Relaxed structures from a DFT study of gaseous CH3CHF; name: 1-fluoroethyl radical

They can include metastable forms and fragments. An ion may have rearranged or come apart. Learned potentials proposed many of the starting structures.

The neutral form of the molecule with SMILES F[CH]C (2 C, 1 F and 4 H atoms, doublet), relaxed in ωB97X-D3(BJ):
7
pbc="F F F"
F 1.508 0.959 -0.397
C 0.82 -0.029 0.215
C -0.645 -0.002 0.006
H 1.404 -0.938 0.323
H -1.117 -0.791 0.594
H -1.064 0.961 0.31
H -0.906 -0.159 -1.051

The anion of the molecule with SMILES F[CH]C (2 C, 1 F and 4 H atoms, charge -1, singlet), relaxed in ωB97X-D3(BJ):
7
pbc="F F F"
F 1.509 0.931 -0.517
C 0.846 0.032 0.487
C -0.609 0.009 0.035
H 1.268 -0.95 0.192
H -1.126 -0.793 0.583
H -1.13 0.946 0.273
H -0.758 -0.175 -1.053
